Relaxed crystal structures

W5ReC6 (P-62m), relaxed in r2SCAN:
{"group": "P-62m", "cell": {"a": 5.033, "c": 5.646}, "sites": [["Re", "1a", 0, 0, 0], ["W", "2c", "1/3", "2/3", 0], ["W", "1b", 0, 0, 0.5], ["W", "2d", "1/3", "2/3", 0.5], ["C", "6i", 0.3325, 0, 0.2478]]}

W3MoRe2C6 (P-6), relaxed in r2SCAN:
{"group": "P-6", "cell": {"a": 5.021, "c": 5.62}, "sites": [["Re", "1a", 0, 0, 0], ["W", "1c", "1/3", "2/3", 0], ["W", "1e", "2/3", "1/3", 0], ["W", "1b", 0, 0, 0.5], ["Re", "1d", "1/3", "2/3", 0.5], ["Mo", "1f", "2/3", "1/3", 0.5], ["C", "6l", 0.3317, 0.9984, 0.2497]]}

W2ReC3 (P-62c), relaxed in r2SCAN:
{"group": "P-62c", "cell": {"a": 5.023, "c": 5.625}, "sites": [["W", "2b", 0, 0, 0.25], ["Re", "2c", "1/3", "2/3", 0.25], ["W", "2d", "2/3", "1/3", 0.25], ["C", "6g", 0.3339, 0, 0]]}

W2ReC3 (P-62c), relaxed in PBEsol:
{"group": "P-62c", "cell": {"a": 5, "c": 5.609}, "sites": [["W", "2b", 0, 0, 0.25], ["Re", "2c", "1/3", "2/3", 0.25], ["W", "2d", "2/3", "1/3", 0.25], ["C", "6g", 0.3341, 0, 0]]}

W2ReC3 (P63/mmc), relaxed in r2SCAN:
{"group": "P6_3/mmc", "cell": {"a": 2.897, "c": 16.96}, "sites": [["Re", "2a", 0, 0, 0], ["W", "4e", 0, 0, 0.1659], ["C", "2c", "1/3", "2/3", 0.25], ["C", "4f", "1/3", "2/3", 0.0833]]}

W2ReC3 (P-6m2), relaxed in r2SCAN:
{"group": "P-6m2", "cell": {"a": 2.9, "c": 8.448}, "sites": [["Re", "1a", 0, 0, 0], ["W", "2g", 0, 0, 0.3327], ["C", "2h", "1/3", "2/3", 0.1632], ["C", "1d", "1/3", "2/3", 0.5]]}

W2ReC3 (R32), relaxed in r2SCAN:
{"group": "R32", "cell": {"a": 5.023, "c": 8.437}, "sites": [["Re", "3a", 0, 0, 0], ["W", "6c", 0, 0, 0.3333], ["C", "9e", 0.3331, 0, 0.5]]}
